Relaxed crystal structures

SrPbSeS (P4/mmm), relaxed in r2SCAN+rVV10:
{"group": "P4/mmm", "cell": {"a": 4.298, "c": 6.105}, "sites": [["Pb", "1a", 0, 0, 0], ["Se", "1c", 0.5, 0.5, 0], ["Sr", "1d", 0.5, 0.5, 0.5], ["S", "1b", 0, 0, 0.5]]}

Sr3SnSe3S (R3m), relaxed in r2SCAN+rVV10:
{"group": "R3m", "cell": {"a": 8.725, "c": 10.637}, "sites": [["Sn", "3a", 0, 0, 0.024], ["Se", "9b", 0.8433, 0.1567, 0.1651], ["Sr", "9b", 0.1663, 0.8337, 0.3412], ["S", "3a", 0, 0, 0.5091]]}

HgCdSeS (I212121), relaxed in r2SCAN+rVV10:
{"group": "I2_12_12_1", "cell": {"a": 6.008, "b": 6.007, "c": 11.943}, "sites": [["Hg", "4a", 0.2356, 0, 0.25], ["Cd", "4b", 0.25, 0.4849, 0], ["S", "4c", 0, 0.25, 0.1234], ["Se", "4c", 0, 0.25, 0.6233]]}

Hg3Cd4Se4S3 (I-4m2), relaxed in r2SCAN+rVV10:
{"group": "I-4m2", "cell": {"a": 4.257, "c": 41.955}, "sites": [["S", "2a", 0, 0, 0], ["Cd", "4f", 0, 0.5, 0.0335], ["Se", "4e", 0, 0, 0.5703], ["Hg", "4f", 0, 0.5, 0.608], ["S", "4e", 0, 0, 0.1421], ["Cd", "4f", 0, 0.5, 0.1754], ["Se", "4e", 0, 0, 0.7123], ["Hg", "2d", 0, 0.5, 0.75]]}

Hg5Cd5Se4S6 (P2), relaxed in r2SCAN+rVV10:
{"group": "P2", "cell": {"a": 9.452, "b": 5.952, "c": 9.456, "beta": 89.97}, "sites": [["Hg", "1a", 0, 0.985, 0], ["Hg", "2e", 0.8023, 0.0122, 0.4062], ["Hg", "2e", 0.3962, 0.0217, 0.1976], ["Cd", "1d", 0.5, 0.4906, 0.5], ["Cd", "2e", 0.3013, 0.5108, 0.909], ["Cd", "2e", 0.8948, 0.5203, 0.6956], ["Se", "2e", 0.9034, 0.2638, 0.1987], ["Se", "2e", 0.4019, 0.7569, 0.7005], ["S", "2e", 0.2981, 0.2635, 0.3981], ["S", "1c", 0.5, 0.2642, 0], ["S", "2e", 0.2028, 0.7577, 0.104], ["S", "1b", 0, 0.7585, 0.5]]}

Hg2Cd3Se3S2 (C222), relaxed in r2SCAN+rVV10:
{"group": "C222", "cell": {"a": 6.028, "b": 29.969, "c": 6.027}, "sites": [["Se", "2a", 0, 0, 0], ["Se", "2c", 0.5, 0, 0.5], ["Cd", "8l", 0.2469, 0.0517, 0.2539], ["S", "4h", 0, 0.0997, 0.5], ["Se", "4g", 0, 0.6018, 0], ["Hg", "8l", 0.7642, 0.151, 0.2573], ["S", "4g", 0, 0.2002, 0], ["Se", "4h", 0, 0.7021, 0.5], ["Cd", "4k", 0.25, 0.25, 0.2291]]}

Ca3CdSe3S (Pm-3m), relaxed in r2SCAN:
{"group": "Pm-3m", "cell": {"a": 5.822}, "sites": [["Cd", "1a", 0, 0, 0], ["Se", "3d", 0.5, 0, 0], ["Ca", "3c", 0, 0.5, 0.5], ["S", "1b", 0.5, 0.5, 0.5]]}

Ca3CdSe3S (Pm-3m), relaxed in r2SCAN+rVV10:
{"group": "Pm-3m", "cell": {"a": 5.795}, "sites": [["Ca", "3c", 0, 0.5, 0.5], ["Cd", "1a", 0, 0, 0], ["Se", "3d", 0.5, 0, 0], ["S", "1b", 0.5, 0.5, 0.5]]}

Hg4Cd5Se4S5 (C222), relaxed in r2SCAN+rVV10:
{"group": "C222", "cell": {"a": 5.992, "b": 53.628, "c": 5.987}, "sites": [["S", "2a", 0, 0, 0], ["S", "2c", 0.5, 0, 0.5], ["Cd", "8l", 0.2472, 0.0263, 0.2536], ["S", "4h", 0, 0.0533, 0.5], ["Se", "4g", 0, 0.5546, 0], ["Hg", "8l", 0.7651, 0.0822, 0.2569], ["S", "4g", 0, 0.1101, 0], ["Se", "4h", 0, 0.611, 0.5], ["Cd", "8l", 0.249, 0.1381, 0.2315], ["S", "4g", 0, 0.6659, 0], ["Se", "4h", 0, 0.1655, 0.5], ["Hg", "8l", 0.7357, 0.194, 0.2521], ["S", "4h", 0, 0.7225, 0.5], ["Se", "4g", 0, 0.2222, 0], ["Cd", "4k", 0.25, 0.25, 0.2635]]}
